Relaxed crystal structures

CuP3O9 (P212121), relaxed in r2SCAN+U:
{"group": "P2_12_12_1", "cell": {"a": 8.318, "b": 8.287, "c": 8.836}, "sites": [["Cu", "4a", 0.1524, 0.1259, 0.1149], ["P", "4a", 0.021, 0.3154, 0.8328], ["P", "4a", 0.187, 0.4692, 0.306], ["P", "4a", 0.2004, 0.82, 0.9214], ["O", "4a", 0.0416, 0.7663, 0.832], ["O", "4a", 0.0786, 0.6043, 0.3498], ["O", "4a", 0.116, 0.8825, 0.5776], ["O", "4a", 0.1117, 0.1774, 0.8993], ["O", "4a", 0.1394, 0.4555, 0.7824], ["O", "4a", 0.1516, 0.366, 0.1701], ["O", "4a", 0.1553, 0.8884, 0.0718], ["O", "4a", 0.1917, 0.0787, 0.3242], ["O", "4a", 0.2189, 0.3527, 0.4493]]}

Cu2Fe2Ge4O13 (P21/m), relaxed in r2SCAN+U:
{"group": "P2_1/m", "cell": {"a": 4.879, "b": 8.535, "c": 12.128, "beta": 96.1}, "sites": [["Cu", "4f", 0.0435, 0.0034, 0.1255], ["Fe", "4f", 0.0477, 0.5615, 0.3759], ["Ge", "2e", 0.3938, 0.25, 0.4882], ["Ge", "2e", 0.507, 0.25, 0.7608], ["Ge", "2e", 0.5952, 0.25, 0.0053], ["Ge", "2e", 0.6636, 0.25, 0.2523], ["O", "2e", 0.2064, 0.25, 0.6683], ["O", "2e", 0.3544, 0.25, 0.8876], ["O", "2e", 0.4282, 0.25, 0.3468], ["O", "2e", 0.4345, 0.25, 0.1278], ["O", "2e", 0.7196, 0.25, 0.5648], ["O", "4f", 0.1332, 0.5798, 0.743], ["O", "4f", 0.203, 0.5819, 0.997], ["O", "4f", 0.2083, 0.0746, 0.4967], ["O", "4f", 0.2848, 0.5836, 0.2472]]}

YCu3Mn4O12 (Im-3), relaxed in r2SCAN+U:
{"group": "Im-3", "cell": {"a": 7.259}, "sites": [["Y", "2a", 0, 0, 0], ["Cu", "6b", 0, 0.5, 0.5], ["Mn", "8c", 0.25, 0.25, 0.25], ["O", "24g", 0, 0.1783, 0.2973]]}

CaCuV2O7 (P2/c), relaxed in r2SCAN+U:
{"group": "P2/c", "cell": {"a": 10.068, "b": 8.857, "c": 10.19, "beta": 91.51}, "sites": [["Ca", "2e", 0, 0.0657, 0.25], ["Ca", "4g", 0.3211, 0.4451, 0.9325], ["Cu", "2e", 0, 0.4432, 0.25], ["Cu", "4g", 0.3071, 0.065, 0.91], ["V", "4g", 0.0216, 0.2948, 0.5411], ["V", "4g", 0.3346, 0.204, 0.2116], ["V", "4g", 0.3368, 0.2529, 0.6174], ["O", "2f", 0.5, 0.147, 0.25], ["O", "4g", 0.0045, 0.124, 0.599], ["O", "4g", 0.02, 0.2856, 0.1228], ["O", "4g", 0.079, 0.4184, 0.8774], ["O", "4g", 0.1907, 0.3543, 0.5599], ["O", "4g", 0.2311, 0.0747, 0.283], ["O", "4g", 0.3081, 0.3744, 0.2697], ["O", "4g", 0.308, 0.2164, 0.0449], ["O", "4g", 0.3286, 0.2273, 0.7841], ["O", "4g", 0.3514, 0.091, 0.5347], ["O", "4g", 0.4514, 0.3793, 0.5754]]}

CaCuV2O7 (P21/c), relaxed in r2SCAN+U:
{"group": "P2_1/n", "cell": {"a": 5.398, "b": 8.377, "c": 13.028, "beta": 95.17}, "sites": [["Ca", "4e", 0.2972, 0.2961, 0.2699], ["Cu", "4e", 0.8007, 0.1237, 0.1212], ["V", "4e", 0.7444, 0.5082, 0.1613], ["V", "4e", 0.3102, 0.2033, 0.99], ["O", "4e", 0.6374, 0.3179, 0.1618], ["O", "4e", 0.5532, 0.6161, 0.2319], ["O", "4e", 0.0388, 0.5187, 0.2149], ["O", "4e", 0.7278, 0.5877, 0.0358], ["O", "4e", 0.1882, 0.178, 0.1018], ["O", "4e", 0.1338, 0.108, 0.8921], ["O", "4e", 0.6159, 0.1501, 0.9874]]}
